Relaxed structures from a DFT study of Ge on Ga's site next to interstitial F in GaN (P63mc)

They can include metastable forms and reference structures, such as a clean host or a free molecule. Learned potentials proposed many of the starting structures, and made any amorphous part.

A periodic cell (FGa77GeN78), relaxed in r2SCAN:
157
Lattice="11.1433 -2.7573 5.1844 -1.5919 -8.2718 10.3687 6.3676 -5.5145 -10.3687" pbc="T T T"
N 7.958 -6.435 -8.415
Ga 6.372 -7.359 -7.768
N 6.37 -7.356 -5.818
N 9.551 -7.352 -5.822
N 12.733 -7.353 -5.831
N 4.774 -4.596 -5.828
Ga 6.367 -9.195 -5.18
Ga 9.55 -9.19 -5.182
Ga 4.778 -6.433 -5.186
Ga 7.958 -6.434 -5.181
Ga 11.141 -6.428 -5.184
N 6.372 -9.197 -3.23
N 9.552 -9.19 -3.229
N 12.732 -9.188 -3.235
N 15.923 -9.204 -3.221
N 4.788 -6.42 -3.233
N 7.961 -6.433 -3.227
N 11.143 -6.43 -3.229
N 3.186 -3.679 -3.234
N 6.368 -3.675 -3.235
Ga 4.761 -10.089 -2.575
Ga 7.961 -10.108 -2.583
Ga 11.144 -10.108 -2.591
Ga 14.322 -10.106 -2.595
Ga 6.369 -7.354 -2.587
Ga 9.553 -7.353 -2.59
Ga 12.735 -7.35 -2.594
Ga 15.92 -7.358 -2.596
Ga 4.779 -4.592 -2.592
Ga 7.955 -4.594 -2.59
N 14.328 -10.092 -0.655
N 6.369 -12.869 -0.645
N 4.869 -10.053 -0.572
N 7.986 -10.105 -0.631
N 11.154 -10.11 -0.639
N 3.187 -7.351 -0.646
N 6.386 -7.332 -0.634
N 9.557 -7.349 -0.636
N 12.734 -7.346 -0.641
N 4.775 -4.597 -0.639
N 7.966 -4.582 -0.631
N 11.135 -4.589 -0.623
N 3.183 -1.84 -0.639
Ga 4.786 -11.93 -0.005
Ga 7.962 -11.943 0.001
Ga 11.146 -11.95 0
Ga 14.326 -11.93 -0.018
Ga 3.184 -9.194 0
Ga 6.42 -9.16 0.038
Ga 9.569 -9.189 0.005
Ga 12.739 -9.185 0
Ga 4.778 -6.438 -0.002
Ga 7.971 -6.421 0.002
Ga 11.144 -6.43 0.003
Ga 14.328 -6.434 -0.003
Ga 3.184 -3.679 0
Ga 6.362 -3.678 -0.002
Ga 1.592 -0.921 0.002
N 4.772 -11.951 1.946
N 14.325 -11.868 1.896
N 9.549 -14.705 1.951
N 11.139 -11.953 1.951
N 7.957 -11.947 1.955
N 3.183 -9.191 1.959
N 6.39 -9.177 1.986
N 9.557 -9.188 1.958
N 12.725 -9.171 1.952
N 1.594 -6.435 1.951
N 4.776 -6.44 1.953
N 7.97 -6.417 1.957
N 11.134 -6.417 1.956
N 3.181 -3.677 1.953
N 6.356 -3.694 1.952
N 9.55 -3.611 1.978
Ga 6.365 -12.867 2.59
Ga 9.55 -12.866 2.597
Ga 12.749 -12.847 2.608
Ga 4.781 -10.105 2.583
Ga 7.97 -10.11 2.605
Ga 11.147 -10.111 2.597
Ga 14.328 -10.081 2.579
Ga 3.184 -7.356 2.592
Ga 9.553 -7.351 2.597
Ga 6.373 -7.341 2.602
Ga 12.731 -7.342 2.593
Ga 1.592 -4.599 2.593
Ga 4.765 -4.606 2.593
Ga 7.948 -4.589 2.604
Ga 11.155 -4.59 2.602
Ga 6.344 -1.862 2.585
Ga 3.181 -1.839 2.594
F 14.327 -13.791 3.368
N 14.328 -15.743 4.544
N 6.357 -12.87 4.542
N 9.527 -12.864 4.549
N 1.591 -10.113 4.539
N 4.773 -10.112 4.54
N 11.131 -10.094 4.55
N 3.185 -7.351 4.546
N 12.74 -7.358 4.545
N 9.547 -7.348 4.549
N 1.593 -4.595 4.546
N 4.772 -4.595 4.546
N 7.947 -4.614 4.55
N 11.155 -4.618 4.548
N 12.644 -12.811 4.612
N 7.958 -10.111 4.556
N 6.362 -7.353 4.552
Ga 12.726 -14.688 5.179
Ga 7.942 -11.951 5.185
Ga 4.77 -11.949 5.18
Ga 11.092 -11.92 5.22
Ga 3.182 -9.192 5.176
Ga 6.361 -9.193 5.178
Ga 9.546 -9.183 5.187
Ga 12.738 -9.198 5.181
Ga 11.151 -6.45 5.188
Ga 1.596 -6.431 5.184
Ga 4.772 -6.432 5.187
Ga 7.951 -6.445 5.191
Ga 6.364 -3.675 5.184
Ga 9.553 -3.747 5.208
N 12.739 -14.711 7.13
N 7.952 -11.951 7.138
N 3.181 -9.189 7.131
N 6.363 -9.19 7.132
N 9.551 -9.188 7.139
N 1.593 -6.432 7.138
N 4.774 -6.431 7.138
N 7.957 -6.434 7.141
N 11.144 -6.438 7.139
N 11.122 -11.942 7.168
Ga 9.539 -12.866 7.789
Ga 12.73 -12.865 7.767
Ga 1.6 -10.118 7.776
Ga 4.77 -10.111 7.765
Ga 7.957 -10.11 7.758
Ga 11.145 -10.104 7.778
Ga 0.023 -7.376 7.77
Ga 3.186 -7.353 7.776
Ga 6.364 -7.353 7.773
Ga 9.551 -7.351 7.777
N 4.763 -10.116 9.714
N 7.96 -10.108 9.708
N 11.156 -10.111 9.725
N 3.184 -7.352 9.729
N 6.366 -7.358 9.725
N 9.552 -7.355 9.728
Ga 6.359 -9.204 10.33
Ga 9.558 -9.202 10.334
Ga 7.959 -11.93 10.362
Ga 11.148 -11.949 10.364
Ga 3.18 -9.19 10.364
N 11.154 -11.965 12.319
N 6.354 -9.273 12.276
N 9.564 -9.273 12.278
Ge 7.959 -10.067 12.981
